Relaxed structures from a DFT study of the etch step (*O)SiF3 + CF4(g) → *OCF3 + SiF4(g) (CF4 breaking the last Si-O back bond; once the site has reacted with 2 HF) on α-cristobalite SiO2(101) with 4.9 F per nm²

They can include metastable forms, forms that only their symmetry keeps from distorting, and reference structures, such as a clean host or a free molecule. Many lattices were held, and may come from another functional. Learned potentials proposed many of the starting structures, and made any amorphous part.

A slab (10 F, 10 H, 56 O and 32 Si atoms), relaxed in r2SCAN+rVV10 with the first 40 atoms held:
108
Lattice="12.8567 0 0 -2.0524 12.6918 0 0 0 22.5" pbc="T T F"
H 7.08 2.814 6
H 3.353 5.987 6
H -0.375 9.16 6
H 8.755 12.333 6
H 1.73 0.184 6.474
H 10.859 3.357 6.474
H 7.132 6.53 6.474
H 3.405 9.703 6.474
O 5.86 1.102 7.332
O 2.133 4.275 7.332
O 11.262 7.448 7.332
O 7.535 10.621 7.332
Si 6.589 2.542 7.355
Si 2.862 5.715 7.355
Si -0.866 8.888 7.355
Si 8.264 12.061 7.355
Si 2.254 0.295 7.843
O 9.267 0.518 7.774
Si 11.383 3.467 7.843
O 5.539 3.691 7.774
Si 7.656 6.64 7.843
O 1.812 6.864 7.774
Si 3.929 9.813 7.843
O 10.941 10.037 7.774
O 0 2.816 7.898
O 9.129 5.989 7.898
O 5.402 9.162 7.898
O 1.675 12.335 7.898
Si 5.232 0.017 8.345
O 2.383 1.84 8.29
Si 1.505 3.19 8.345
O 11.512 5.013 8.29
Si 10.634 6.363 8.345
O 7.785 8.186 8.29
Si 6.907 9.536 8.345
O 4.058 11.358 8.29
O 7.806 2.577 8.414
O 4.078 5.75 8.414
O 0.351 8.923 8.414
O 9.481 12.096 8.414
Si 9.099 1.716 8.846
Si 5.377 4.891 8.849
Si 1.651 8.065 8.844
Si 10.78 11.238 8.845
O 10.407 2.67 8.87
O 6.683 5.844 8.867
O 2.955 9.019 8.867
O -0.775 12.196 8.867
O 5.254 0.653 9.828
O 1.552 3.843 9.822
O 10.669 7.001 9.831
O 6.932 10.184 9.826
O 8.887 1.118 10.338
O 5.186 4.297 10.338
O 1.456 7.47 10.331
O 10.59 10.639 10.33
O 5.824 8.282 11.239
Si 4.713 0.371 11.326
O 0.368 2.105 11.343
Si 1.052 3.566 11.329
O 9.414 5.289 11.336
Si 10.147 6.729 11.333
Si 6.39 9.801 11.293
O 1.943 11.607 11.31
O 11.091 0.627 11.725
O 3.598 1.474 11.737
O 5.204 10.837 11.675
Si 9.617 1.274 11.766
O 7.315 3.754 11.83
Si 5.824 4.377 11.824
O -0.026 4.688 11.755
O 3.581 6.962 11.832
Si 2.104 7.615 11.806
O 9.096 7.874 11.761
Si -1.634 10.777 11.813
O -0.171 10.097 11.873
H 6.772 0.191 12.148
O 9.733 2.825 12.196
O 2.246 9.165 12.24
O -1.455 12.328 12.235
Si 12.568 0.973 12.271
Si 8.808 4.142 12.286
O 5.935 5.908 12.329
Si 5.1 7.274 12.267
Si 1.335 10.493 12.295
O 5.9 0.516 12.407
O 2.285 3.642 12.365
O 11.383 6.773 12.37
O 7.597 9.931 12.366
H 4.846 10.745 12.567
Si 3.522 2.695 12.79
O 4.882 3.55 12.827
Si -0.18 5.914 12.797
O 1.14 6.833 12.833
Si 8.913 9.1 12.799
O 10.221 10.034 12.831
O 8.744 0.465 12.868
F 12.476 1.509 13.749
F 5.107 7.965 13.686
F 8.814 4.66 13.771
F 1.352 11.05 13.768
F 3.256 2.141 14.233
F -0.404 5.349 14.242
F 8.69 8.539 14.247
Si 6.817 12.497 14.324
F 5.737 11.364 14.449
F 8.241 11.879 14.542
F 8.609 0.865 15.439

A slab (10 F, 10 H, 56 O and 32 Si atoms), relaxed in r2SCAN+rVV10 with the first 40 atoms held:
108
Lattice="12.8567 0 0 -2.0524 12.6918 0 0 0 25" pbc="T T F"
H 7.08 2.814 6
H 3.353 5.987 6
H -0.375 9.16 6
H 8.755 12.333 6
H 1.73 0.184 6.474
H 10.859 3.357 6.474
H 7.132 6.53 6.474
H 3.405 9.703 6.474
O 5.86 1.102 7.332
O 2.133 4.275 7.332
O 11.262 7.448 7.332
O 7.535 10.621 7.332
Si 6.589 2.542 7.355
Si 2.862 5.715 7.355
Si -0.866 8.888 7.355
Si 8.264 12.061 7.355
Si 2.254 0.295 7.843
O 9.267 0.518 7.774
Si 11.383 3.467 7.843
O 5.539 3.691 7.774
Si 7.656 6.64 7.843
O 1.812 6.864 7.774
Si 3.929 9.813 7.843
O 10.941 10.037 7.774
O 0 2.816 7.898
O 9.129 5.989 7.898
O 5.402 9.162 7.898
O 1.675 12.335 7.898
Si 5.232 0.017 8.345
O 2.383 1.84 8.29
Si 1.505 3.19 8.345
O 11.512 5.013 8.29
Si 10.634 6.363 8.345
O 7.785 8.186 8.29
Si 6.907 9.536 8.345
O 4.058 11.358 8.29
O 7.806 2.577 8.414
O 4.078 5.75 8.414
O 0.351 8.923 8.414
O 9.481 12.096 8.414
Si 9.1 1.716 8.847
Si 5.377 4.891 8.848
Si 1.651 8.066 8.843
Si 10.78 11.238 8.845
O 10.407 2.67 8.87
O 6.682 5.845 8.867
O 2.956 9.019 8.868
O -0.775 12.195 8.867
O 5.252 0.654 9.828
O 1.55 3.843 9.823
O 10.667 7.002 9.831
O 6.934 10.181 9.826
O 8.889 1.119 10.34
O 5.183 4.294 10.335
O 1.454 7.472 10.33
O 10.588 10.641 10.331
O 5.814 8.291 11.248
Si 4.7 0.376 11.322
O 0.34 2.116 11.336
Si 1.037 3.571 11.326
O 9.393 5.309 11.343
Si 10.138 6.742 11.332
Si 6.382 9.81 11.293
O 1.928 11.614 11.308
O 3.584 1.481 11.724
O -0.034 4.702 11.747
O 5.194 10.851 11.656
O 11.075 0.627 11.759
Si 9.606 1.287 11.774
O 7.306 3.755 11.839
Si 5.816 4.378 11.823
O 3.575 6.967 11.834
Si 2.098 7.622 11.806
O 9.096 7.898 11.755
Si -1.642 10.789 11.816
O -0.182 10.103 11.88
H 6.761 0.225 12.15
O 9.732 2.843 12.186
O 2.239 9.174 12.234
O -1.458 12.342 12.226
Si 12.56 0.983 12.277
Si 8.799 4.153 12.289
O 5.928 5.911 12.321
Si 5.093 7.278 12.271
Si 1.326 10.5 12.296
O 5.88 0.522 12.411
O 2.267 3.64 12.367
O 11.373 6.782 12.37
O 7.584 9.943 12.372
H 4.826 10.769 12.545
Si 3.509 2.696 12.785
O 4.866 3.555 12.822
Si -0.188 5.922 12.795
O 1.131 6.842 12.832
Si 8.904 9.116 12.801
O 10.206 10.059 12.836
O 8.711 0.498 12.874
F 5.102 7.957 13.695
F 12.495 1.521 13.755
F 8.808 4.663 13.777
F 1.35 11.055 13.769
F 3.252 2.133 14.226
F -0.414 5.353 14.239
F 8.684 8.546 14.246
Si 6.744 12.537 14.336
F 5.671 11.394 14.435
F 8.165 11.93 14.598
F 8.492 0.908 15.437

A slab (1 C, 14 F, 10 H, 56 O and 32 Si atoms), relaxed in r2SCAN+rVV10 with the first 40 atoms held:
113
Lattice="12.8567 0 0 -2.0524 12.6918 0 0 0 25" pbc="T T F"
H 7.08 2.814 6
H 3.353 5.987 6
H -0.375 9.16 6
H 8.755 12.333 6
H 1.73 0.184 6.474
H 10.859 3.357 6.474
H 7.132 6.53 6.474
H 3.405 9.703 6.474
O 5.86 1.102 7.332
O 2.133 4.275 7.332
O 11.262 7.448 7.332
O 7.535 10.621 7.332
Si 6.589 2.542 7.355
Si 2.862 5.715 7.355
Si -0.866 8.888 7.355
Si 8.264 12.061 7.355
Si 2.254 0.295 7.843
O 9.267 0.518 7.774
Si 11.383 3.467 7.843
O 5.539 3.691 7.774
Si 7.656 6.64 7.843
O 1.812 6.864 7.774
Si 3.929 9.813 7.843
O 10.941 10.037 7.774
O 0 2.816 7.898
O 9.129 5.989 7.898
O 5.402 9.162 7.898
O 1.675 12.335 7.898
Si 5.232 0.017 8.345
O 2.383 1.84 8.29
Si 1.505 3.19 8.345
O 11.512 5.013 8.29
Si 10.634 6.363 8.345
O 7.785 8.186 8.29
Si 6.907 9.536 8.345
O 4.058 11.358 8.29
O 7.806 2.577 8.414
O 4.078 5.75 8.414
O 0.351 8.923 8.414
O 9.481 12.096 8.414
Si 5.378 4.891 8.846
Si 1.651 8.066 8.843
Si 10.78 11.238 8.843
Si 9.1 1.714 8.853
O 10.407 2.671 8.869
O 6.682 5.848 8.867
O 2.956 9.021 8.872
O -0.774 12.194 8.867
O 5.247 0.654 9.827
O 1.551 3.844 9.823
O 10.667 7.001 9.831
O 6.919 10.177 9.826
O 8.899 1.115 10.346
O 5.186 4.294 10.331
O 1.456 7.475 10.331
O 10.584 10.634 10.325
Si 4.694 0.395 11.325
O 0.287 2.133 11.306
Si 1.013 3.576 11.319
O 9.369 5.312 11.329
Si 10.119 6.743 11.328
O 5.749 8.315 11.26
Si 6.354 9.821 11.297
O 1.944 11.615 11.314
O 3.568 1.494 11.707
O -0.036 4.732 11.726
O 9.083 7.908 11.74
O 5.161 10.843 11.722
O 11.052 0.626 11.82
Si 9.579 1.287 11.8
Si 5.804 4.383 11.825
Si 2.087 7.631 11.811
H 4.295 10.43 11.829
Si -1.653 10.798 11.809
O 7.291 3.757 11.864
O 3.553 6.959 11.872
O -0.19 10.109 11.878
O 9.714 2.848 12.195
O 2.257 9.197 12.207
O -1.464 12.355 12.198
H 6.677 0.057 12.294
Si 12.552 0.997 12.276
Si 8.787 4.162 12.293
O 5.927 5.92 12.31
Si 5.076 7.275 12.294
O 7.581 9.961 12.33
Si 1.313 10.51 12.297
O 5.854 0.551 12.423
O 2.222 3.622 12.384
O 11.343 6.78 12.38
Si 3.484 2.697 12.783
O 4.823 3.581 12.807
Si -0.205 5.937 12.79
O 1.094 6.889 12.836
Si 8.886 9.13 12.78
O 10.191 10.074 12.83
O 8.672 0.502 12.894
F 5.101 7.93 13.726
F 12.564 1.539 13.752
F 8.823 4.696 13.774
F 1.33 11.048 13.774
F 3.251 2.121 14.222
F -0.404 5.351 14.23
F 8.659 8.559 14.222
Si 8.755 0.187 14.471
F 7.018 11.368 14.723
F 6.579 3.317 14.979
F 7.388 0.523 15.148
F 9.895 1.046 15.113
C 6.966 3.487 16.24
F 8.238 3.135 16.358
F 6.824 4.76 16.573
F 6.221 2.734 17.031

A slab (1 C, 14 F, 10 H, 56 O and 32 Si atoms), relaxed in r2SCAN+rVV10 with the first 40 atoms held:
113
Lattice="12.8567 0 0 -2.0524 12.6918 0 0 0 25" pbc="T T F"
H 7.08 2.814 6
H 3.353 5.987 6
H -0.375 9.16 6
H 8.755 12.333 6
H 1.73 0.184 6.474
H 10.859 3.357 6.474
H 7.132 6.53 6.474
H 3.405 9.703 6.474
O 5.86 1.102 7.332
O 2.133 4.275 7.332
O 11.262 7.448 7.332
O 7.535 10.621 7.332
Si 6.589 2.542 7.355
Si 2.862 5.715 7.355
Si -0.866 8.888 7.355
Si 8.264 12.061 7.355
Si 2.254 0.295 7.843
O 9.267 0.518 7.774
Si 11.383 3.467 7.843
O 5.539 3.691 7.774
Si 7.656 6.64 7.843
O 1.812 6.864 7.774
Si 3.929 9.813 7.843
O 10.941 10.037 7.774
O 0 2.816 7.898
O 9.129 5.989 7.898
O 5.402 9.162 7.898
O 1.675 12.335 7.898
Si 5.232 0.017 8.345
O 2.383 1.84 8.29
Si 1.505 3.19 8.345
O 11.512 5.013 8.29
Si 10.634 6.363 8.345
O 7.785 8.186 8.29
Si 6.907 9.536 8.345
O 4.058 11.358 8.29
O 7.806 2.577 8.414
O 4.078 5.75 8.414
O 0.351 8.923 8.414
O 9.481 12.096 8.414
Si 9.102 1.718 8.844
Si 5.377 4.891 8.847
Si 1.65 8.066 8.843
Si 10.78 11.238 8.845
O 10.408 2.672 8.871
O 6.682 5.845 8.867
O 2.955 9.018 8.867
O -0.775 12.195 8.867
O 5.256 0.651 9.83
O 1.541 3.832 9.827
O 10.682 7.007 9.826
O 6.92 10.173 9.833
O 8.911 1.126 10.342
O 5.177 4.294 10.332
O 1.445 7.469 10.327
O 10.578 10.643 10.33
Si 4.672 0.365 11.311
O 0.289 2.109 11.323
Si 1.01 3.556 11.324
O 9.359 5.319 11.298
Si 10.127 6.74 11.315
O 5.785 8.298 11.262
Si 6.373 9.811 11.307
O 1.899 11.603 11.276
O 3.55 1.474 11.694
O -0.054 4.697 11.736
O 9.086 7.901 11.719
O 5.205 10.869 11.687
Si 9.595 1.339 11.781
O 7.289 3.76 11.847
Si 5.794 4.376 11.825
O 3.552 6.958 11.842
Si 2.079 7.617 11.807
Si -1.656 10.786 11.817
O 11.033 0.635 11.859
O -0.197 10.1 11.884
H 6.723 0.268 12.198
O 9.73 2.889 12.192
O 2.222 9.169 12.233
O -1.487 12.338 12.231
Si 12.546 0.988 12.307
Si 8.776 4.189 12.281
O 5.905 5.908 12.326
Si 5.069 7.276 12.281
Si 1.314 10.498 12.285
O 5.815 0.499 12.435
O 2.229 3.612 12.378
O 11.342 6.761 12.377
O 7.577 9.924 12.383
H 4.879 10.834 12.594
O 8.572 0.588 12.839
Si 3.485 2.675 12.773
O 4.837 3.544 12.809
Si -0.209 5.91 12.791
O 1.102 6.841 12.826
Si 8.899 9.099 12.784
O 10.2 10.039 12.834
F 5.074 7.943 13.71
F 12.562 1.543 13.777
F 8.8 4.739 13.753
F 1.349 11.07 13.751
C 8.474 0.86 14.157
F 3.246 2.096 14.21
F -0.422 5.333 14.234
F 8.692 8.479 14.217
F 7.72 1.941 14.381
F 9.674 1.08 14.711
F 5.852 12.511 14.772
F 8.509 11.118 15.097
F 6.398 9.78 15.608
Si 7.655 10.462 16.237
F 8.514 9.412 17.003
F 7.202 11.576 17.231

A slab (1 C, 14 F, 10 H, 56 O and 32 Si atoms), relaxed in r2SCAN+rVV10 with the first 40 atoms held:
113
Lattice="12.8567 0 0 -2.0524 12.6918 0 0 0 25" pbc="T T F"
H 7.08 2.814 6
H 3.353 5.987 6
H -0.375 9.16 6
H 8.755 12.333 6
H 1.73 0.184 6.474
H 10.859 3.357 6.474
H 7.132 6.53 6.474
H 3.405 9.703 6.474
O 5.86 1.102 7.332
O 2.133 4.275 7.332
O 11.262 7.448 7.332
O 7.535 10.621 7.332
Si 6.589 2.542 7.355
Si 2.862 5.715 7.355
Si -0.866 8.888 7.355
Si 8.264 12.061 7.355
Si 2.254 0.295 7.843
O 9.267 0.518 7.774
Si 11.383 3.467 7.843
O 5.539 3.691 7.774
Si 7.656 6.64 7.843
O 1.812 6.864 7.774
Si 3.929 9.813 7.843
O 10.941 10.037 7.774
O 0 2.816 7.898
O 9.129 5.989 7.898
O 5.402 9.162 7.898
O 1.675 12.335 7.898
Si 5.232 0.017 8.345
O 2.383 1.84 8.29
Si 1.505 3.19 8.345
O 11.512 5.013 8.29
Si 10.634 6.363 8.345
O 7.785 8.186 8.29
Si 6.907 9.536 8.345
O 4.058 11.358 8.29
O 7.806 2.577 8.414
O 4.078 5.75 8.414
O 0.351 8.923 8.414
O 9.481 12.096 8.414
Si 5.377 4.892 8.847
Si 1.651 8.066 8.843
Si 10.78 11.238 8.844
Si 9.098 1.714 8.85
O 10.407 2.668 8.871
O 6.683 5.845 8.867
O 2.956 9.018 8.867
O -0.775 12.195 8.868
O 5.257 0.653 9.828
O 1.55 3.84 9.825
O 10.673 7.006 9.829
O 6.931 10.185 9.825
O 8.882 1.119 10.346
O 5.183 4.299 10.335
O 1.452 7.47 10.329
O 10.586 10.637 10.328
O 5.816 8.276 11.229
Si 4.717 0.362 11.325
O 0.372 2.086 11.334
Si 1.049 3.551 11.329
O 9.434 5.264 11.306
Si 10.15 6.712 11.326
Si 6.39 9.792 11.29
O 1.953 11.595 11.301
O 11.087 0.625 11.719
O 3.595 1.457 11.738
O 5.207 10.829 11.683
Si 9.612 1.268 11.776
O 7.317 3.768 11.821
Si 5.822 4.378 11.819
O -0.031 4.668 11.762
O 3.577 6.955 11.825
Si 2.101 7.609 11.805
O 9.086 7.84 11.769
Si -1.636 10.763 11.81
O -0.167 10.093 11.856
H 6.77 0.175 12.178
O 9.721 2.816 12.216
O 2.245 9.157 12.244
O -1.468 12.312 12.246
Si 12.565 0.963 12.268
Si 8.812 4.143 12.278
O 5.929 5.908 12.33
Si 5.093 7.273 12.262
Si 1.337 10.488 12.287
O 5.896 0.512 12.413
O 2.28 3.624 12.368
O 11.383 6.758 12.367
O 7.604 9.91 12.356
H 4.839 10.716 12.569
Si 3.522 2.682 12.786
O 4.875 3.544 12.81
Si -0.18 5.9 12.798
O 1.139 6.82 12.827
Si 8.914 9.074 12.798
O 10.231 9.996 12.82
O 8.76 0.449 12.893
F 12.475 1.51 13.742
F 5.1 7.973 13.678
F 8.836 4.702 13.75
F 1.345 11.05 13.758
F 3.275 2.135 14.236
F -0.401 5.343 14.248
F 8.686 8.528 14.25
Si 6.906 12.415 14.311
F 5.821 11.288 14.447
F 8.339 11.787 14.428
F 7.025 2.608 14.535
F 6.297 4.521 15.247
F 8.78 0.717 15.501
C 6.689 3.308 15.617
F 5.698 2.693 16.238
F 7.733 3.407 16.419

A slab (1 C, 14 F, 10 H, 56 O and 32 Si atoms), relaxed in r2SCAN+rVV10 with the first 40 atoms held:
113
Lattice="12.8567 0 0 -2.0524 12.6918 0 0 0 25" pbc="T T F"
H 7.08 2.814 6
H 3.353 5.987 6
H -0.375 9.16 6
H 8.755 12.333 6
H 1.73 0.184 6.474
H 10.859 3.357 6.474
H 7.132 6.53 6.474
H 3.405 9.703 6.474
O 5.86 1.102 7.332
O 2.133 4.275 7.332
O 11.262 7.448 7.332
O 7.535 10.621 7.332
Si 6.589 2.542 7.355
Si 2.862 5.715 7.355
Si -0.866 8.888 7.355
Si 8.264 12.061 7.355
Si 2.254 0.295 7.843
O 9.267 0.518 7.774
Si 11.383 3.467 7.843
O 5.539 3.691 7.774
Si 7.656 6.64 7.843
O 1.812 6.864 7.774
Si 3.929 9.813 7.843
O 10.941 10.037 7.774
O 0 2.816 7.898
O 9.129 5.989 7.898
O 5.402 9.162 7.898
O 1.675 12.335 7.898
Si 5.232 0.017 8.345
O 2.383 1.84 8.29
Si 1.505 3.19 8.345
O 11.512 5.013 8.29
Si 10.634 6.363 8.345
O 7.785 8.186 8.29
Si 6.907 9.536 8.345
O 4.058 11.358 8.29
O 7.806 2.577 8.414
O 4.078 5.75 8.414
O 0.351 8.923 8.414
O 9.481 12.096 8.414
Si 9.098 1.714 8.849
Si 5.378 4.893 8.844
Si 1.651 8.066 8.845
Si 10.78 11.238 8.845
O 10.407 2.668 8.871
O 6.685 5.843 8.868
O 2.954 9.02 8.866
O -0.775 12.197 8.867
O 5.254 0.655 9.83
O 1.543 3.857 9.816
O 10.661 7.003 9.831
O 6.95 10.167 9.826
O 8.875 1.118 10.343
O 5.182 4.295 10.332
O 1.459 7.468 10.331
O 10.596 10.644 10.332
Si 4.707 0.381 11.325
Si 1.044 3.584 11.322
O 9.401 5.291 11.334
Si 10.125 6.739 11.33
O 5.806 8.322 11.284
Si 6.363 9.849 11.302
O 0.416 2.102 11.355
O 1.972 11.616 11.352
O 11.112 0.658 11.667
O 3.601 1.51 11.693
O 5.114 10.775 11.67
Si 9.626 1.268 11.762
O 7.306 3.754 11.84
Si 5.823 4.401 11.812
O -0.053 4.682 11.752
O 3.578 6.964 11.844
Si 2.1 7.612 11.811
O 9.068 7.878 11.756
Si -1.627 10.775 11.814
O -0.154 10.119 11.861
H 5.119 11.674 12.027
O 9.715 2.819 12.204
Si 12.575 0.977 12.262
O 2.293 3.696 12.343
Si 8.806 4.145 12.287
O 5.928 5.923 12.315
Si 5.089 7.299 12.294
O 2.231 9.155 12.256
O 7.607 9.99 12.341
Si 1.349 10.493 12.32
O -1.462 12.325 12.25
O 5.928 0.42 12.4
O 11.363 6.777 12.366
H 6.245 1.261 12.746
Si 3.504 2.722 12.755
O 4.899 3.524 12.807
Si -0.201 5.915 12.791
O 1.127 6.818 12.823
Si 8.895 9.121 12.78
O 10.239 10.004 12.818
O 8.817 0.426 12.893
F 12.447 1.521 13.735
F 5.099 7.905 13.746
F 8.82 4.67 13.772
F 1.336 11.047 13.793
F 3.241 2.148 14.192
F -0.428 5.347 14.236
F 8.65 8.566 14.228
Si 7.067 12.436 14.32
F 8.518 11.839 14.36
F 7.03 2.468 14.521
F 6.012 11.316 14.58
F 6.298 4.371 15.265
F 9.022 0.801 15.469
C 6.614 3.135 15.614
F 5.556 2.52 16.104
F 7.586 3.153 16.5

A slab (1 C, 14 F, 10 H, 56 O and 32 Si atoms), relaxed in r2SCAN+rVV10 with the first 40 atoms held:
113
Lattice="12.8567 0 0 -2.0524 12.6918 0 0 0 25" pbc="T T F"
H 7.08 2.814 6
H 3.353 5.987 6
H -0.375 9.16 6
H 8.755 12.333 6
H 1.73 0.184 6.474
H 10.859 3.357 6.474
H 7.132 6.53 6.474
H 3.405 9.703 6.474
O 5.86 1.102 7.332
O 2.133 4.275 7.332
O 11.262 7.448 7.332
O 7.535 10.621 7.332
Si 6.589 2.542 7.355
Si 2.862 5.715 7.355
Si -0.866 8.888 7.355
Si 8.264 12.061 7.355
Si 2.254 0.295 7.843
O 9.267 0.518 7.774
Si 11.383 3.467 7.843
O 5.539 3.691 7.774
Si 7.656 6.64 7.843
O 1.812 6.864 7.774
Si 3.929 9.813 7.843
O 10.941 10.037 7.774
O 0 2.816 7.898
O 9.129 5.989 7.898
O 5.402 9.162 7.898
O 1.675 12.335 7.898
Si 5.232 0.017 8.345
O 2.383 1.84 8.29
Si 1.505 3.19 8.345
O 11.512 5.013 8.29
Si 10.634 6.363 8.345
O 7.785 8.186 8.29
Si 6.907 9.536 8.345
O 4.058 11.358 8.29
O 7.806 2.577 8.414
O 4.078 5.75 8.414
O 0.351 8.923 8.414
O 9.481 12.096 8.414
Si 9.099 1.716 8.848
Si 5.377 4.89 8.848
Si 1.651 8.066 8.844
Si 10.78 11.238 8.845
O 10.407 2.67 8.87
O 6.682 5.845 8.867
O 2.956 9.019 8.867
O -0.775 12.196 8.868
O 5.242 0.66 9.824
O 1.55 3.844 9.822
O 10.668 7.002 9.83
O 6.936 10.184 9.825
O 8.889 1.118 10.341
O 5.186 4.294 10.337
O 1.455 7.473 10.332
O 10.593 10.641 10.333
O 5.833 8.282 11.243
Si 4.718 0.373 11.327
O 0.365 2.104 11.341
Si 1.051 3.565 11.329
O 9.418 5.293 11.343
Si 10.15 6.733 11.334
Si 6.395 9.803 11.294
O 1.956 11.606 11.32
O 11.088 0.626 11.737
O 5.203 10.836 11.668
Si 9.615 1.276 11.772
O 3.6 1.464 11.759
O 7.318 3.755 11.827
Si 5.827 4.375 11.822
O -0.026 4.686 11.759
O 3.587 6.964 11.82
Si 2.108 7.614 11.805
O 9.101 7.879 11.767
Si -1.632 10.782 11.816
O -0.167 10.104 11.874
H 6.79 0.195 12.108
O 9.735 2.828 12.197
O 2.248 9.163 12.244
O -1.454 12.333 12.239
Si 12.567 0.976 12.275
Si 8.81 4.144 12.289
O 5.937 5.907 12.324
Si 5.103 7.274 12.265
Si 1.34 10.492 12.299
O 5.926 0.53 12.38
O 2.289 3.642 12.359
O 11.392 6.779 12.365
O 7.601 9.938 12.367
H 4.85 10.756 12.563
Si 3.524 2.698 12.797
O 4.886 3.548 12.827
Si -0.176 5.914 12.798
O 1.149 6.826 12.831
Si 8.915 9.105 12.804
O 10.224 10.039 12.834
O 8.734 0.472 12.871
F 5.105 7.958 13.687
F 12.482 1.518 13.752
F 8.811 4.66 13.775
F 1.357 11.043 13.776
F 3.25 2.167 14.248
F -0.405 5.356 14.245
F 8.69 8.546 14.252
Si 6.755 12.515 14.335
F 5.693 11.36 14.429
F 8.179 11.921 14.609
F 5.311 0.268 15.188
F 8.481 0.883 15.433
C 2.732 12.565 16.341
F 1.415 12.662 16.287
F 3.078 11.305 16.568
F 5.247 0.64 17.318

A slab (1 C, 14 F, 10 H, 56 O and 32 Si atoms), relaxed in r2SCAN+rVV10 with the first 40 atoms held:
113
Lattice="12.8567 0 0 -2.0524 12.6918 0 0 0 25" pbc="T T F"
H 7.08 2.814 6
H 3.353 5.987 6
H -0.375 9.16 6
H 8.755 12.333 6
H 1.73 0.184 6.474
H 10.859 3.357 6.474
H 7.132 6.53 6.474
H 3.405 9.703 6.474
O 5.86 1.102 7.332
O 2.133 4.275 7.332
O 11.262 7.448 7.332
O 7.535 10.621 7.332
Si 6.589 2.542 7.355
Si 2.862 5.715 7.355
Si -0.866 8.888 7.355
Si 8.264 12.061 7.355
Si 2.254 0.295 7.843
O 9.267 0.518 7.774
Si 11.383 3.467 7.843
O 5.539 3.691 7.774
Si 7.656 6.64 7.843
O 1.812 6.864 7.774
Si 3.929 9.813 7.843
O 10.941 10.037 7.774
O 0 2.816 7.898
O 9.129 5.989 7.898
O 5.402 9.162 7.898
O 1.675 12.335 7.898
Si 5.232 0.017 8.345
O 2.383 1.84 8.29
Si 1.505 3.19 8.345
O 11.512 5.013 8.29
Si 10.634 6.363 8.345
O 7.785 8.186 8.29
Si 6.907 9.536 8.345
O 4.058 11.358 8.29
O 7.806 2.577 8.414
O 4.078 5.75 8.414
O 0.351 8.923 8.414
O 9.481 12.096 8.414
Si 9.099 1.716 8.847
Si 5.377 4.891 8.848
Si 1.651 8.066 8.843
Si 10.78 11.238 8.844
O 10.407 2.669 8.87
O 6.682 5.845 8.866
O 2.956 9.019 8.868
O -0.775 12.195 8.868
O 5.255 0.653 9.828
O 1.553 3.845 9.822
O 10.673 7.005 9.829
O 6.928 10.185 9.827
O 8.887 1.117 10.339
O 5.187 4.294 10.336
O 1.456 7.467 10.329
O 10.584 10.637 10.328
O 5.824 8.281 11.238
Si 4.723 0.365 11.328
O 0.389 2.095 11.342
Si 1.061 3.561 11.33
O 9.419 5.288 11.325
Si 10.153 6.726 11.33
Si 6.396 9.798 11.298
O 1.953 11.602 11.311
O 11.102 0.631 11.708
O 3.606 1.465 11.745
O 5.216 10.835 11.702
Si 9.629 1.28 11.76
O 7.323 3.753 11.823
Si 5.832 4.373 11.82
O -0.02 4.676 11.765
O 3.585 6.955 11.822
Si 2.109 7.61 11.802
O 9.101 7.865 11.769
O -0.166 10.088 11.843
Si -1.63 10.769 11.807
H 6.782 0.178 12.163
O 9.747 2.832 12.185
O 2.252 9.16 12.235
O -1.449 12.318 12.232
Si 12.578 0.966 12.264
Si 8.816 4.143 12.279
O 5.941 5.905 12.323
Si 5.101 7.27 12.262
Si 1.335 10.484 12.285
O 5.91 0.513 12.407
O 2.3 3.642 12.36
O 11.391 6.766 12.365
O 7.607 9.921 12.364
H 4.858 10.733 12.593
Si 3.534 2.693 12.789
O 4.894 3.545 12.825
Si -0.173 5.908 12.799
O 1.147 6.826 12.83
Si 8.922 9.093 12.805
O 10.235 10.02 12.829
O 8.769 0.477 12.878
F 12.48 1.501 13.742
F 5.105 7.959 13.683
F 8.821 4.666 13.762
F 1.327 11.031 13.76
F 3.264 2.149 14.237
F -0.401 5.353 14.248
F 8.698 8.54 14.255
Si 6.906 12.525 14.334
F 5.762 11.47 14.546
F 8.299 11.818 14.464
F 6.048 1.71 15.276
F 8.865 0.921 15.448
F 2.78 12.629 15.529
C 5.461 0.913 16.163
F 4.599 1.611 16.882
F 6.386 0.394 16.961
